Relaxed structures: P4/nmm TmOI(001) on F-43m GaAs(110)

3 cells of TmOI(001) on 2 of GaAs(110), with [100] along [1-10]; the film is strained by +3.7% and −2.2% in the plane and −0.5% along its normal. The learned potential PET-MAD placed the film on the substrate, for up to three pairs of terminations. DFT then relaxed up to 6 Å on each side of the interface, with the rest of the substrate held and the rest of the film rigid, and the same atoms of each slab alone.

The interface (24 As, 24 Ga, 12 I, 12 O and 12 Tm atoms), relaxed in r2SCAN+rVV10:
84
Lattice="3.9949 0 0 0 11.2994 0 0 0 56" pbc="T T F"
As 3.987 1.229 7.511
As 3.987 6.878 7.511
Ga 1.99 2.421 8.18
Ga 1.99 8.071 8.18
Ga 3.994 0.015 9.664
Ga 3.994 5.665 9.664
As 1.995 4.246 9.764
As 1.995 9.896 9.764
As 3.994 1.387 11.73
As 3.994 7.037 11.73
Ga 1.997 2.811 11.762
Ga 1.997 8.46 11.762
Ga 0 0 13.743
As 1.998 4.237 13.743
Ga 0 5.65 13.743
As 1.998 9.887 13.743
As 0 1.412 15.741
Ga 1.998 2.825 15.741
As 0 7.062 15.741
Ga 1.998 8.475 15.741
Ga 0 0 17.738
As 1.998 4.237 17.738
Ga 0 5.65 17.738
As 1.998 9.887 17.738
As 0 1.412 19.736
Ga 1.998 2.825 19.736
As 0 7.062 19.736
Ga 1.998 8.475 19.736
Ga 0 0 21.733
As 1.998 4.237 21.733
Ga 0 5.65 21.733
As 1.998 9.887 21.733
As 0 1.412 23.731
Ga 1.998 2.825 23.731
As 0 7.062 23.731
Ga 1.998 8.475 23.731
Ga 0.001 5.643 25.719
Ga 0.001 11.286 25.712
As 1.999 4.221 25.751
As 1.999 9.863 25.751
As 0.002 1.429 27.709
As 0.002 7.069 27.733
Ga 2 2.849 27.812
Ga 2 8.496 27.817
Ga 0.003 5.241 29.322
Ga 0.004 10.914 29.296
As 2 4.039 29.975
As 2.001 9.723 29.961
I 0.011 1.657 33.22
I 0.007 5.449 33.254
I 0.011 9.192 33.303
Tm 2.009 3.547 35.133
Tm 2.009 7.322 35.163
Tm 2.009 11.078 35.15
O 0.011 3.547 36.146
O 2.009 1.67 36.22
O 2.009 5.425 36.224
O 0.011 7.313 36.18
O 2.009 9.202 36.245
O 0.011 11.086 36.169
Tm 0.011 1.669 37.239
Tm 0.011 5.426 37.242
Tm 0.011 9.202 37.255
I 2.009 3.549 39.128
I 2.009 7.316 39.128
I 2.009 11.082 39.128
I 0.012 1.666 42.352
I 0.012 5.432 42.352
I 0.012 9.199 42.352
Tm 2.01 3.549 44.237
Tm 2.01 7.315 44.237
Tm 2.01 11.082 44.237
O 0.014 3.547 45.308
O 0.014 7.314 45.308
O 0.014 11.08 45.308
O 2.011 1.664 45.374
O 2.011 5.431 45.374
O 2.011 9.197 45.374
Tm 0.014 1.664 46.447
Tm 0.014 5.43 46.447
Tm 0.014 9.196 46.447
I 2.009 3.548 48.358
I 2.009 7.314 48.358
I 2.009 11.081 48.358

The strained slab of P4/nmm TmOI(001) alone (12 I, 12 O and 12 Tm atoms), relaxed in r2SCAN+rVV10:
36
Lattice="3.9949 0 0 0 11.2994 0 0 0 28.8" pbc="T T F"
I 0.014 1.664 6.924
I 0.014 5.43 6.924
I 0.014 9.196 6.924
Tm 2.012 3.547 8.813
Tm 2.012 7.313 8.813
Tm 2.012 11.08 8.813
O 0.015 3.547 9.828
O 0.015 7.313 9.828
O 0.015 11.08 9.828
O 2.012 1.664 9.893
O 2.012 5.43 9.893
O 2.012 9.197 9.893
Tm 0.015 1.664 10.91
Tm 0.015 5.43 10.91
Tm 0.015 9.197 10.91
I 2.013 3.547 12.799
I 2.013 7.313 12.799
I 2.013 11.08 12.799
I 0.015 1.664 16.023
I 0.015 5.43 16.023
I 0.015 9.196 16.023
Tm 2.013 3.546 17.908
Tm 2.013 7.313 17.908
Tm 2.013 11.079 17.908
O 2.014 1.662 19.045
O 0.017 3.545 18.979
O 2.014 5.428 19.045
O 0.017 7.311 18.979
O 2.014 9.194 19.045
O 0.017 11.078 18.979
Tm 0.017 1.661 20.118
Tm 0.017 5.427 20.118
Tm 0.017 9.194 20.118
I 2.012 3.546 22.029
I 2.012 7.312 22.029
I 2.012 11.078 22.029
